Relaxed structures from a DFT study of an O vacancy holding one H in amorphous In-Ga-Zn oxide (In:Ga:Zn = 1:3:6)

They can include metastable forms and reference structures, such as a clean host or a free molecule. Learned potentials proposed many of the starting structures, and made any amorphous part.

A periodic cell (Ga21HIn7O83Zn42, charge +1), relaxed in r2SCAN:
154
Lattice="12.5287 0 0 0 12.5287 0 0 0 12.5287" pbc="T T T"
O 4.89 4.255 0.009
Zn 9.221 4.335 0.033
O 10.464 5.96 0.047
O 1.623 5.162 0.096
O 4.695 12.078 0.23
Zn 11.697 1.836 0.342
Zn 3.553 5.646 0.501
In 8.497 8.927 0.515
Ga 9.421 12.246 0.595
O 6.53 1.939 0.847
O 7.372 5.184 0.787
O 10.495 3.207 0.927
O 3.26 9.44 0.978
O 6.658 9.727 1.083
Ga 6.284 3.703 1.302
Zn 4.988 8.618 1.344
O 9.717 10.51 1.252
O 0.197 10.101 1.504
Zn 4.952 0.825 1.692
O 0.229 0.972 1.737
Zn 1.89 2.173 1.676
Zn 1.535 8.561 1.68
O 0.105 6.693 1.778
Zn 1.186 11.791 1.871
Ga 1.25 5.274 2.015
Zn 10.702 6.792 1.986
O 8.801 7.588 2.04
O 9.415 0.714 2.106
O 2.954 5.911 2.296
Zn 7.992 5.877 2.534
Ga 11.171 10.234 2.482
O 3.304 1.217 2.566
O 0.976 3.612 2.641
O 6.468 0.035 2.662
Ga 7.774 1.329 2.732
O 8.138 3.201 2.724
Ga 10.029 3.449 2.671
O 5.211 3.607 2.739
Zn 7.083 10.843 2.693
Zn 11.226 0.832 3.038
O 9.932 5.276 3.017
O 4.959 8.082 3.174
O 11.003 8.597 3.296
Ga 3.502 7.055 3.619
O 2 8.18 3.606
O 2.037 11.4 3.649
O 11.364 11.585 3.692
Zn 9.094 8.564 3.809
O 10.995 2.533 3.984
O 7.638 9.767 4.067
Ga 2.777 0.509 4.151
Ga 5.346 4.633 4.167
O 7.041 5.464 4.159
Zn 0.107 8.1 4.405
Zn 5.83 9.146 4.496
O 7.953 1.438 4.609
In 0.61 3.09 4.66
Zn 7.758 3.443 4.738
Zn 2.593 9.766 4.706
O 4.287 5.911 4.847
O 1.165 1.121 4.874
Zn 10.09 5.735 4.886
Zn 0.33 11.707 4.916
O 11.782 6.626 5.331
O 1.598 4.835 5.371
O 9.101 7.412 5.389
O 0.717 9.705 5.436
O 4.04 0.547 5.466
O 4.337 10.02 5.54
O 5.828 3.398 5.605
Zn 7.239 6.742 5.595
O 9.185 4.217 5.804
Ga 8.079 0.264 5.985
Zn 10.383 2.633 5.984
Ga 5.221 1.737 6.184
O 6.512 8.433 6.213
Zn 3.022 5.721 6.346
O 12.011 3.597 6.423
Ga 0.131 5.382 6.395
O 8.855 11.187 6.401
Zn 8.081 9.496 6.619
Zn 4.815 11.561 6.552
O 6.385 0.374 6.745
O 3.061 7.611 6.673
Zn 10.4 7.697 6.823
O 9.443 1.208 6.947
Zn 4.693 8.452 6.918
O 12.311 11.765 6.964
Ga 0.34 9.936 7.214
O 7.135 5.903 7.343
Zn 5.853 4.386 7.391
Zn 10.363 11.966 7.44
O 11.37 9.062 7.721
O 3.992 4.779 7.804
In 8.997 4.851 7.815
O 10.732 5.976 7.768
O 4.567 2.072 7.899
H 1.711 2.823 7.917
O 0.894 6.239 7.864
Zn 0.703 0.307 8.243
O 8.755 8.502 8.226
O 1.743 9.724 8.344
Ga 3.162 3.16 8.372
O 7.25 3.489 8.447
Zn 2.176 7.78 8.373
Zn 8.549 1.91 8.572
O 4.689 11.459 8.56
O 5.388 8.424 8.813
O 9.849 3.295 8.95
In 7.155 7.335 8.913
Zn 5.505 0.782 9.05
O 11.573 0.837 9.119
Ga 12.057 6.128 9.053
Zn 2.727 11.085 9.232
O 9.728 11.313 9.304
O 2.085 0.33 9.478
Zn 3.991 5.657 9.621
In 10.364 9.21 9.574
O 7.436 0.843 9.679
In 11.628 2.868 9.7
Ga 5.205 10.018 9.666
O 8.491 5.808 9.812
O 2.753 6.982 10.018
Zn 8.006 11.578 10.046
Ga 7.29 4.347 10.075
O 3.195 3.748 10.181
O 5.921 5.641 10.157
O 12.436 4.761 10.26
O 11.479 7.373 10.286
Ga 11.083 12.098 10.373
O 6.676 10.378 10.633
O 11.849 10.454 10.582
O 5.375 1.774 10.802
O 3.647 10.035 10.752
Zn 9.69 6.699 11.002
O 8.993 8.517 11.134
Zn 1.706 0.821 11.317
O 0.26 2.234 11.289
Zn 1.485 3.789 11.272
O 7.972 3.275 11.388
Ga 7.093 1.578 11.549
Zn 3.074 8.156 11.485
Ga 4.156 2.855 11.555
O 10.697 0.342 11.975
In 0.016 6.506 12.039
Zn 0.428 10.043 12.033
Zn 6.038 5.982 12.08
O 7.888 12.4 12.103
O 1.197 8.238 12.211
O 2.67 2.195 12.393
Ga 3.366 10.914 12.438
Zn 6.307 11.21 12.356
O 1.689 11.675 12.365
O 4.646 7.216 12.504

A periodic cell (Ga21HIn7O83Zn42, charge +1), relaxed in HSE06:
154
Lattice="12.5287 0 0 0 12.5287 0 0 0 12.5287" pbc="T T T"
Zn 9.213 4.322 0.031
O 10.461 5.949 0.029
O 1.599 5.168 0.085
O 4.707 12.052 0.246
Zn 11.691 1.833 0.345
Zn 3.538 5.642 0.5
In 8.52 8.934 0.532
Ga 9.416 12.256 0.594
O 6.503 1.949 0.828
O 7.354 5.173 0.79
O 10.485 3.205 0.936
O 3.265 9.44 0.971
O 6.677 9.719 1.067
Ga 6.259 3.699 1.289
Zn 4.993 8.616 1.34
O 9.706 10.525 1.272
O 0.19 10.109 1.502
Zn 4.969 0.812 1.696
O 0.238 0.979 1.734
Zn 1.904 2.177 1.683
Zn 1.541 8.576 1.676
O 0.083 6.679 1.765
Zn 1.181 11.794 1.87
Ga 1.236 5.274 2.001
Zn 10.687 6.765 1.974
O 8.805 7.582 2.034
O 9.428 0.718 2.104
O 2.925 5.933 2.281
Zn 7.987 5.867 2.529
Ga 11.173 10.242 2.487
O 3.315 1.212 2.568
O 6.5 0.044 2.666
O 8.139 3.187 2.736
Ga 10.024 3.445 2.675
O 0.989 3.622 2.651
O 5.199 3.637 2.729
Zn 7.107 10.843 2.667
Ga 7.804 1.322 2.766
Zn 11.24 0.838 3.036
O 9.922 5.267 3.028
O 4.945 8.091 3.171
O 11.002 8.614 3.3
Ga 3.495 7.058 3.603
O 1.995 8.184 3.605
O 2.033 11.411 3.659
O 11.376 11.592 3.69
Zn 9.095 8.561 3.811
O 10.998 2.537 3.98
O 7.631 9.759 4.046
Ga 2.774 0.519 4.15
Ga 5.348 4.638 4.165
O 7.037 5.467 4.162
Zn 0.099 8.111 4.412
Zn 5.83 9.144 4.496
O 7.985 1.438 4.628
In 0.616 3.096 4.659
Zn 7.758 3.449 4.742
Zn 2.59 9.771 4.701
O 4.271 5.907 4.819
O 1.171 1.139 4.87
Zn 10.095 5.733 4.897
Zn 0.333 11.708 4.922
O 11.788 6.623 5.345
O 1.606 4.817 5.386
O 9.114 7.419 5.399
O 4.033 0.556 5.464
O 0.719 9.708 5.452
O 4.336 10.018 5.543
O 5.824 3.393 5.594
Zn 7.261 6.74 5.604
O 9.182 4.216 5.82
Ga 8.086 0.263 6
Zn 10.38 2.631 5.973
Ga 5.221 1.735 6.177
O 6.517 8.429 6.207
Zn 3.037 5.716 6.339
O 12.008 3.608 6.4
Ga 0.146 5.378 6.393
O 8.847 11.183 6.4
Zn 4.806 11.568 6.543
Zn 8.087 9.484 6.64
O 6.383 0.372 6.724
O 3.079 7.593 6.696
Zn 10.422 7.688 6.835
Zn 4.699 8.458 6.921
O 9.447 1.204 6.96
O 12.314 11.771 6.97
Ga 0.334 9.947 7.223
O 7.144 5.896 7.347
Zn 5.859 4.376 7.386
Zn 10.36 11.951 7.436
O 11.355 9.087 7.725
O 3.996 4.761 7.798
In 8.999 4.844 7.825
O 10.713 5.976 7.787
O 4.572 2.068 7.889
H 1.718 2.784 7.906
O 0.875 6.239 7.866
Zn 0.699 0.347 8.236
O 8.752 8.505 8.252
O 1.73 9.721 8.349
Ga 3.167 3.149 8.365
O 7.256 3.497 8.448
Zn 2.167 7.775 8.374
Zn 8.548 1.917 8.577
O 4.688 11.448 8.553
O 5.416 8.432 8.811
In 7.158 7.327 8.895
O 9.843 3.303 8.974
Zn 5.493 0.779 9.052
O 11.58 0.848 9.138
Ga 12.048 6.11 9.055
Zn 2.728 11.076 9.233
O 9.734 11.316 9.309
O 2.076 0.314 9.48
Zn 3.991 5.645 9.609
In 10.371 9.217 9.582
O 7.425 0.852 9.68
In 11.607 2.862 9.726
Ga 5.213 10.019 9.662
O 8.48 5.821 9.816
O 2.771 6.982 10.013
Zn 8.012 11.597 10.047
Ga 7.296 4.355 10.071
O 3.187 3.738 10.168
O 12.43 4.738 10.238
O 5.923 5.634 10.153
O 11.493 7.363 10.286
Ga 11.085 12.097 10.373
O 6.681 10.39 10.617
O 11.841 10.456 10.589
O 5.355 1.761 10.804
O 3.661 10.036 10.752
Zn 9.694 6.718 10.993
O 9.041 8.544 11.168
Zn 1.703 0.822 11.315
O 0.249 2.235 11.296
Zn 1.476 3.79 11.261
O 7.956 3.277 11.382
Ga 7.074 1.585 11.546
Ga 4.145 2.853 11.545
Zn 3.077 8.155 11.481
O 10.694 0.333 11.975
In 0.007 6.517 12.045
Zn 0.434 10.046 12.033
Zn 6.019 5.969 12.073
O 7.889 12.415 12.103
O 1.194 8.235 12.211
Zn 6.32 11.203 12.343
O 2.663 2.205 12.386
Ga 3.373 10.91 12.435
O 1.702 11.671 12.365
O 4.87 4.253 12.526
O 4.641 7.207 12.51

A periodic cell (Ga21In7O84Zn42), relaxed in r2SCAN:
154
Lattice="12.5287 0 0 0 12.5287 0 0 0 12.5287" pbc="T T T"
O 4.878 4.198 0.016
O 10.453 5.923 0.037
O 1.632 5.101 0.12
Zn 11.686 1.821 0.238
O 4.69 12.019 0.241
Zn 3.551 5.584 0.52
In 8.486 8.879 0.512
Ga 9.422 12.203 0.582
O 6.478 1.898 0.8
O 7.363 5.133 0.788
O 10.481 3.152 0.919
O 3.252 9.386 0.994
O 6.648 9.683 1.085
Ga 6.288 3.647 1.306
O 9.695 10.464 1.256
Zn 4.978 8.57 1.353
O 0.184 10.037 1.494
Zn 4.95 0.797 1.677
O 0.215 0.943 1.678
Zn 1.867 2.127 1.674
Zn 1.521 8.497 1.67
O 0.093 6.649 1.764
Zn 1.159 11.747 1.853
Ga 1.242 5.238 2.022
Zn 10.693 6.74 1.975
O 8.791 7.544 2.042
O 9.409 0.652 2.109
O 2.946 5.878 2.312
Zn 7.982 5.83 2.532
Ga 11.162 10.193 2.472
O 3.31 1.201 2.559
O 0.964 3.576 2.646
O 6.468 0.003 2.664
O 8.113 3.129 2.729
Ga 10.005 3.401 2.654
O 5.212 3.56 2.746
Zn 7.082 10.804 2.683
Ga 7.796 1.256 2.796
Zn 11.243 0.798 2.985
O 9.918 5.225 3.017
O 4.96 8.04 3.188
O 10.987 8.565 3.296
Ga 3.494 7.022 3.636
O 1.995 8.148 3.607
O 2.025 11.37 3.629
O 11.387 11.556 3.663
Zn 9.082 8.52 3.813
O 10.964 2.472 3.958
Ga 2.771 0.475 4.127
O 7.641 9.744 4.072
Ga 5.332 4.59 4.17
O 7.026 5.423 4.16
Zn 0.096 8.104 4.41
Zn 5.838 9.105 4.506
O 7.949 1.398 4.66
In 0.59 3.066 4.663
Zn 7.717 3.405 4.747
Zn 2.585 9.747 4.692
O 1.167 1.106 4.84
Zn 10.099 5.685 4.896
O 4.283 5.868 4.851
Zn 0.323 11.69 4.927
O 11.774 6.627 5.316
O 4.048 0.473 5.429
O 1.606 4.8 5.369
O 9.097 7.361 5.383
O 0.724 9.68 5.442
O 4.33 9.968 5.54
O 5.785 3.353 5.628
Zn 7.247 6.692 5.616
O 9.131 4.199 5.8
Zn 10.323 2.606 5.923
Ga 8.072 0.259 6.079
Ga 5.159 1.696 6.2
O 6.532 8.407 6.224
O 11.895 3.68 6.291
Ga 0.14 5.391 6.362
Zn 3.04 5.637 6.361
O 8.875 11.195 6.474
Zn 8.082 9.508 6.646
Zn 4.787 11.51 6.567
O 3.097 7.521 6.688
O 6.354 0.369 6.797
Zn 10.387 7.704 6.817
Zn 4.705 8.404 6.925
O 12.418 11.794 6.95
O 9.452 1.216 6.975
Ga 0.348 9.96 7.225
Zn 5.821 4.319 7.434
O 7.1 5.84 7.354
Zn 10.457 12.03 7.498
O 11.351 9.094 7.693
O 3.911 4.623 7.817
In 9.017 4.786 7.832
O 10.692 5.997 7.776
O 4.409 1.947 7.89
O 0.864 6.216 7.856
Zn 0.842 0.573 8.119
O 1.271 2.549 8.187
O 8.751 8.473 8.223
O 1.747 9.623 8.33
Ga 3.016 3.025 8.442
Zn 2.174 7.707 8.365
O 7.285 3.432 8.455
O 4.692 11.397 8.553
Zn 8.709 1.909 8.699
O 5.398 8.381 8.819
O 10.027 3.294 8.934
In 7.16 7.292 8.903
Zn 5.519 0.736 9.014
O 11.561 0.75 9.039
Ga 12.027 6.118 9.052
In 11.981 2.859 9.329
Zn 2.676 10.975 9.26
O 9.736 11.278 9.33
O 2.077 0.174 9.539
Zn 3.949 5.541 9.625
In 10.362 9.198 9.568
O 7.472 0.831 9.673
Ga 5.205 9.977 9.667
O 8.47 5.767 9.818
O 2.765 6.917 10.01
Zn 8.02 11.555 10.05
Ga 7.271 4.305 10.076
O 3.163 3.689 10.216
O 5.887 5.568 10.153
O 12.459 4.812 10.3
O 11.45 7.377 10.275
Ga 11.139 12.078 10.35
O 6.675 10.361 10.626
O 11.862 10.411 10.581
O 5.374 1.746 10.759
O 3.66 9.956 10.772
Zn 9.684 6.674 10.99
O 8.96 8.48 11.126
O 0.244 2.186 11.202
Zn 1.677 0.763 11.304
Zn 1.452 3.719 11.312
O 7.98 3.234 11.373
Ga 7.084 1.541 11.53
Zn 3.082 8.086 11.48
Ga 4.146 2.785 11.568
O 10.715 0.265 11.977
In 0.02 6.428 11.998
Zn 0.434 9.981 12.024
Zn 6.022 5.917 12.076
O 7.882 12.366 12.105
O 1.2 8.168 12.198
O 2.662 2.124 12.404
Ga 3.36 10.856 12.444
Zn 6.306 11.17 12.352
O 1.685 11.612 12.384
Zn 9.253 4.284 12.505
O 4.645 7.159 12.52

A periodic cell (Ga21HIn7O83Zn42, net moment 1 μB), relaxed in r2SCAN:
154
Lattice="12.5287 0 0 0 12.5287 0 0 0 12.5287" pbc="T T T"
O 4.909 4.176 0.042
Zn 9.306 4.297 0.059
O 1.636 5.083 0.108
O 10.503 5.928 0.079
Zn 11.689 1.793 0.247
O 4.65 12.013 0.203
Zn 3.561 5.571 0.458
In 8.461 8.833 0.494
Ga 9.362 12.157 0.644
O 7.392 5.123 0.845
O 6.577 1.883 0.908
O 3.211 9.342 0.91
O 10.531 3.144 0.973
O 6.624 9.676 1.003
Ga 6.284 3.652 1.337
Zn 4.965 8.561 1.285
O 9.669 10.412 1.262
O 0.165 10.047 1.508
Zn 1.904 2.109 1.609
Zn 4.937 0.743 1.667
O 0.224 0.948 1.687
Zn 1.455 8.47 1.662
O 0.131 6.641 1.791
Zn 1.14 11.754 1.827
Ga 1.276 5.225 2.012
Zn 10.731 6.747 2.013
O 8.814 7.524 2.024
O 9.351 0.623 2.156
O 2.976 5.871 2.269
Ga 11.143 10.187 2.483
O 3.33 1.226 2.563
O 1.029 3.555 2.625
Zn 8.005 5.831 2.578
Ga 10.029 3.402 2.701
Zn 7.034 10.76 2.653
O 6.425 12.483 2.667
Ga 7.716 1.272 2.767
O 8.151 3.141 2.779
O 5.233 3.583 2.789
Zn 11.219 0.793 2.968
O 9.951 5.232 3.046
O 4.974 8.008 3.099
O 10.991 8.554 3.299
Ga 3.496 7.037 3.574
O 1.987 8.154 3.582
O 1.998 11.419 3.598
O 11.353 11.556 3.672
Zn 9.074 8.504 3.794
O 11.012 2.456 3.965
O 7.598 9.673 4.016
Ga 2.778 0.5 4.124
Ga 5.343 4.66 4.181
O 7.039 5.473 4.2
Zn 0.103 8.106 4.405
Zn 5.793 9.067 4.461
In 0.652 3.091 4.636
Zn 2.565 9.781 4.605
O 7.777 1.393 4.661
Zn 7.719 3.411 4.753
O 4.287 5.95 4.845
O 1.19 1.121 4.88
Zn 10.072 5.691 4.931
Zn 0.311 11.74 4.911
O 1.651 4.872 5.348
O 11.759 6.655 5.327
O 4.326 10.072 5.308
O 4.056 0.546 5.441
O 9.05 7.369 5.372
O 0.715 9.72 5.418
O 5.811 3.431 5.622
Zn 7.188 6.749 5.665
O 9.18 4.132 5.792
Zn 10.407 2.563 5.921
Ga 8.021 0.295 6.083
Ga 5.166 1.776 6.178
O 11.97 3.68 6.271
Ga 0.161 5.413 6.329
O 6.371 8.423 6.26
Zn 3.057 5.796 6.362
O 8.671 11.146 6.427
Zn 4.79 11.553 6.482
O 3.007 7.674 6.747
Zn 7.933 9.453 6.658
Zn 10.324 7.709 6.809
O 6.331 0.448 6.914
O 9.553 1.088 6.87
O 12.286 11.786 6.944
Zn 4.545 8.704 6.968
Ga 0.257 9.942 7.179
Zn 10.329 11.639 7.341
Zn 5.915 4.43 7.397
O 7.251 5.863 7.386
O 11.123 9.285 7.56
O 10.659 6.006 7.742
In 9.036 4.703 7.819
O 4.571 2.231 7.879
O 4.139 5.033 7.869
O 0.833 6.185 7.868
O 4.377 10.539 8.111
Zn 0.525 0.513 8.217
H 0.726 2.279 8.193
O 8.694 8.459 8.213
Ga 3.219 3.43 8.361
Zn 2.048 7.708 8.418
O 7.21 3.403 8.507
O 1.411 9.548 8.491
Zn 9.33 1.55 8.785
Zn 6.167 1.637 8.853
O 10.089 3.291 8.904
Ga 11.969 6.078 9.034
O 5.362 8.012 9.041
In 7.278 7.211 9.055
Zn 2.601 10.889 9.129
O 11.267 0.768 9.222
O 9.617 11.187 9.293
In 11.992 2.857 9.43
O 1.895 0.07 9.452
Zn 4.308 6.199 9.482
In 10.28 9.133 9.55
Ga 5.083 9.732 9.631
O 7.79 0.932 9.733
O 8.611 5.641 9.825
Zn 7.869 11.56 9.914
Ga 7.363 4.245 10.138
O 2.699 6.948 10.064
O 3.182 3.665 10.205
O 11.408 7.367 10.237
O 12.446 4.814 10.313
O 6.055 5.584 10.253
Ga 10.939 11.982 10.432
O 6.509 10.428 10.468
O 3.574 9.961 10.73
O 11.656 10.334 10.687
O 5.601 1.892 10.767
Zn 9.704 6.622 11.035
O 8.788 8.355 11.073
Zn 1.732 0.748 11.24
O 0.299 2.188 11.246
Zn 1.537 3.72 11.282
Ga 4.216 2.801 11.501
O 8.1 3.23 11.462
Zn 2.994 8.11 11.541
Ga 7.232 1.545 11.631
In 0.027 6.397 11.986
Zn 0.374 9.989 12.028
O 10.659 0.241 12.055
O 7.846 12.306 12.123
Zn 6.073 5.922 12.155
O 1.103 8.172 12.202
Zn 6.247 11.143 12.261
O 1.641 11.603 12.349
O 2.768 2.045 12.358
Ga 3.317 10.853 12.4
O 4.645 7.146 12.467

A periodic cell (Ga21HIn7O83Zn42, net moment 1 μB), relaxed in HSE06:
154
Lattice="12.5287 0 0 0 12.5287 0 0 0 12.5287" pbc="T T T"
O 4.894 4.17 0.03
Zn 9.308 4.282 0.054
O 1.62 5.08 0.104
O 10.498 5.917 0.06
Zn 11.685 1.788 0.246
O 4.654 11.985 0.225
Zn 3.552 5.562 0.463
In 8.477 8.847 0.517
Ga 9.358 12.166 0.646
O 7.374 5.115 0.846
O 6.57 1.89 0.904
O 3.206 9.332 0.891
O 10.527 3.139 0.98
O 6.634 9.67 0.993
Ga 6.265 3.65 1.325
Zn 4.961 8.555 1.282
O 9.662 10.427 1.281
O 0.157 10.049 1.503
Zn 1.915 2.11 1.619
Zn 4.947 0.728 1.676
O 0.231 0.951 1.682
Zn 1.446 8.465 1.654
O 0.114 6.626 1.777
Zn 1.133 11.752 1.824
Ga 1.264 5.221 2.001
Zn 10.72 6.727 2.003
O 8.817 7.52 2.02
O 9.358 0.631 2.153
O 2.949 5.889 2.257
Ga 11.145 10.192 2.487
O 3.338 1.223 2.571
O 1.04 3.563 2.64
Zn 8.002 5.819 2.571
Zn 7.045 10.76 2.637
Ga 10.027 3.398 2.703
O 6.448 12.489 2.671
Ga 7.733 1.272 2.783
O 8.155 3.134 2.788
O 5.223 3.613 2.776
Zn 11.228 0.798 2.965
O 9.945 5.224 3.052
O 4.953 8.022 3.1
O 10.989 8.567 3.303
Ga 3.486 7.038 3.563
O 1.979 8.154 3.58
O 1.995 11.43 3.604
O 11.366 11.562 3.665
Zn 9.073 8.499 3.796
O 11.014 2.458 3.96
O 7.591 9.665 4
Ga 2.775 0.509 4.128
Ga 5.347 4.663 4.179
O 7.035 5.477 4.2
Zn 0.095 8.113 4.414
Zn 5.793 9.065 4.465
In 0.664 3.098 4.642
Zn 2.561 9.785 4.593
O 7.799 1.39 4.669
Zn 7.721 3.412 4.756
O 4.271 5.941 4.82
O 1.194 1.136 4.878
Zn 10.079 5.686 4.936
Zn 0.313 11.738 4.916
O 11.768 6.647 5.338
O 4.323 10.073 5.308
O 4.046 0.556 5.447
O 1.657 4.857 5.367
O 9.063 7.373 5.38
O 0.714 9.723 5.429
O 5.81 3.423 5.609
Zn 7.208 6.747 5.671
O 9.179 4.129 5.805
Zn 10.406 2.561 5.907
Ga 8.023 0.293 6.088
Ga 5.168 1.773 6.175
O 11.97 3.683 6.251
Ga 0.173 5.406 6.333
O 6.38 8.42 6.26
Zn 3.076 5.79 6.361
O 8.668 11.146 6.426
Zn 4.783 11.556 6.476
Zn 7.947 9.444 6.675
O 3.029 7.658 6.766
Zn 10.346 7.694 6.816
O 6.329 0.444 6.896
O 9.547 1.09 6.878
O 12.279 11.787 6.949
Zn 4.547 8.717 6.96
Ga 0.248 9.949 7.184
Zn 10.321 11.654 7.347
Zn 5.919 4.406 7.396
O 7.259 5.843 7.383
O 11.129 9.271 7.576
In 9.043 4.696 7.823
O 10.653 5.994 7.751
O 4.586 2.241 7.87
O 4.15 5.021 7.869
O 0.817 6.191 7.871
O 4.387 10.538 8.111
Zn 0.517 0.516 8.228
H 0.7 2.318 8.201
O 8.695 8.458 8.237
Ga 3.216 3.424 8.349
Zn 2.039 7.713 8.415
O 7.22 3.404 8.514
O 1.417 9.56 8.477
Zn 9.325 1.561 8.79
Zn 6.161 1.644 8.867
O 10.085 3.299 8.926
Ga 11.964 6.075 9.036
In 7.278 7.194 9.021
O 5.391 8.018 9.051
Zn 2.61 10.893 9.124
O 11.262 0.768 9.232
O 9.619 11.185 9.299
O 1.903 0.078 9.444
In 11.979 2.856 9.445
Zn 4.32 6.211 9.458
In 10.287 9.138 9.556
Ga 5.089 9.733 9.628
O 7.784 0.938 9.739
O 8.607 5.657 9.824
Zn 7.874 11.57 9.915
Ga 7.375 4.256 10.133
O 2.719 6.961 10.054
O 3.169 3.637 10.192
O 6.064 5.582 10.247
O 11.41 7.366 10.231
O 12.438 4.814 10.312
Ga 10.936 11.979 10.434
O 6.503 10.447 10.457
O 3.584 9.966 10.725
O 11.659 10.338 10.683
O 5.587 1.875 10.775
Zn 9.703 6.649 11.03
O 8.837 8.395 11.115
Zn 1.729 0.748 11.236
O 0.291 2.19 11.245
Zn 1.533 3.721 11.272
Ga 4.205 2.796 11.492
O 8.086 3.234 11.459
Zn 2.99 8.11 11.539
Ga 7.221 1.551 11.634
In 0.016 6.389 11.985
Zn 0.375 9.981 12.025
O 10.655 0.23 12.055
Zn 6.057 5.909 12.145
O 7.845 12.319 12.129
O 1.09 8.156 12.197
Zn 6.254 11.139 12.254
O 1.649 11.597 12.345
O 2.762 2.049 12.355
Ga 3.318 10.846 12.395
O 4.639 7.133 12.478

A periodic cell (Ga21HIn7O83Zn42, charge -1), relaxed in r2SCAN:
154
Lattice="12.5287 0 0 0 12.5287 0 0 0 12.5287" pbc="T T T"
O 1.611 5.058 0.047
O 10.577 5.884 0.059
O 4.646 11.989 0.169
Zn 11.801 1.717 0.33
Zn 3.506 5.568 0.383
In 8.448 8.807 0.508
Ga 9.341 12.164 0.671
O 6.52 1.902 0.949
O 7.114 5.261 0.963
O 3.162 9.405 0.96
O 6.6 9.647 0.969
O 10.633 3.031 1.125
Ga 6.178 3.693 1.306
Zn 4.905 8.583 1.264
O 9.647 10.404 1.263
O 0.141 10.045 1.503
Zn 4.891 0.731 1.629
Zn 1.927 2.091 1.59
Zn 1.438 8.466 1.65
O 0.253 0.899 1.792
O 0.153 6.658 1.781
Zn 1.156 11.717 1.849
Ga 1.268 5.211 1.956
Zn 10.743 6.685 1.965
O 8.858 7.491 2.007
O 9.286 0.584 2.208
O 2.968 5.864 2.216
Ga 11.121 10.191 2.49
O 3.321 1.2 2.581
O 1.043 3.542 2.578
Zn 8.017 5.793 2.558
Zn 7.016 10.741 2.638
O 6.391 12.444 2.603
Ga 7.634 1.289 2.74
O 8.15 3.133 2.815
Ga 10.014 3.394 2.778
O 5.186 3.542 2.805
Zn 11.163 0.799 3.021
O 9.959 5.233 3.071
O 4.93 8.01 3.066
O 10.986 8.563 3.309
Ga 3.474 7.006 3.542
O 1.976 8.141 3.584
O 2.003 11.403 3.628
O 11.334 11.548 3.694
Zn 9.073 8.463 3.775
O 10.997 2.438 4.046
O 7.568 9.603 3.953
Ga 2.784 0.491 4.145
Ga 5.357 4.646 4.167
O 7.047 5.457 4.202
Zn 0.093 8.11 4.378
Zn 5.765 9.037 4.435
In 0.632 3.078 4.571
Zn 2.565 9.758 4.61
O 7.572 1.364 4.657
Zn 7.727 3.386 4.768
O 4.314 5.962 4.82
O 1.206 1.12 4.904
Zn 0.313 11.759 4.907
Zn 10.051 5.693 4.954
O 1.687 4.93 5.239
O 11.732 6.688 5.342
O 4.325 10.067 5.312
O 4.086 0.542 5.441
O 9.016 7.391 5.398
O 0.706 9.719 5.419
O 5.809 3.446 5.639
Zn 7.155 6.713 5.659
O 9.165 4.137 5.79
Ga 7.997 0.238 6.019
Ga 5.235 1.754 6.15
Zn 10.47 2.639 6.166
O 12.064 3.726 6.212
O 6.334 8.387 6.226
Ga 0.225 5.44 6.253
Zn 3.074 5.806 6.32
O 8.616 11.067 6.325
Zn 4.798 11.549 6.478
Zn 7.922 9.366 6.613
O 3.006 7.675 6.742
O 9.561 0.958 6.769
Zn 10.359 7.709 6.779
O 6.348 0.414 6.946
Zn 4.543 8.703 6.968
O 12.243 11.779 6.955
Ga 0.237 9.94 7.169
Zn 10.275 11.506 7.235
Zn 5.847 4.408 7.428
O 7.166 5.87 7.406
O 11.073 9.328 7.535
H 1.816 3.01 7.708
O 4.612 2.239 7.849
In 8.946 4.715 7.818
O 10.558 6.038 7.756
O 0.778 6.257 7.808
O 4.036 4.969 7.859
O 4.36 10.561 8.111
O 8.641 8.49 8.239
O 10.219 3.165 8.336
Ga 3.189 3.323 8.343
Zn 0.387 0.357 8.384
Zn 2.014 7.723 8.389
O 1.395 9.578 8.488
Zn 9.343 1.478 8.647
O 7.161 3.442 8.581
Zn 6.18 1.645 8.866
Ga 11.924 6.068 8.973
O 5.327 8.031 9.019
In 7.253 7.22 9.08
Zn 2.602 10.926 9.098
O 11.301 0.883 9.324
O 9.605 11.227 9.265
O 1.933 0.146 9.398
Zn 4.264 6.188 9.437
In 10.239 9.134 9.551
Ga 5.072 9.748 9.625
O 7.841 0.984 9.725
O 8.587 5.614 9.837
Zn 7.849 11.611 9.893
O 2.647 6.923 10.021
O 3.169 3.571 10.171
Ga 7.294 4.284 10.218
O 11.365 7.373 10.189
In 11.142 3.033 10.259
O 12.471 4.877 10.278
O 6.009 5.653 10.264
O 6.508 10.451 10.441
Ga 10.898 12.008 10.44
O 3.55 9.968 10.713
O 11.634 10.356 10.655
O 5.577 1.821 10.768
Zn 1.466 3.785 11.082
Zn 9.691 6.584 11.065
O 8.765 8.318 11.084
Zn 1.731 0.763 11.229
O 0.359 2.189 11.292
Ga 4.181 2.742 11.493
Zn 2.953 8.122 11.472
O 7.942 3.301 11.603
Ga 7.198 1.568 11.67
In 0.044 6.427 11.92
Zn 0.334 10.014 12.023
O 10.677 0.209 12.103
O 7.837 12.334 12.123
Zn 9.783 3.975 12.237
Zn 5.991 6.006 12.168
O 1.096 8.205 12.168
Zn 6.255 11.136 12.255
O 1.607 11.604 12.321
O 2.852 1.897 12.404
O 4.527 7.202 12.418
Ga 3.286 10.861 12.389
O 4.828 4.161 12.515
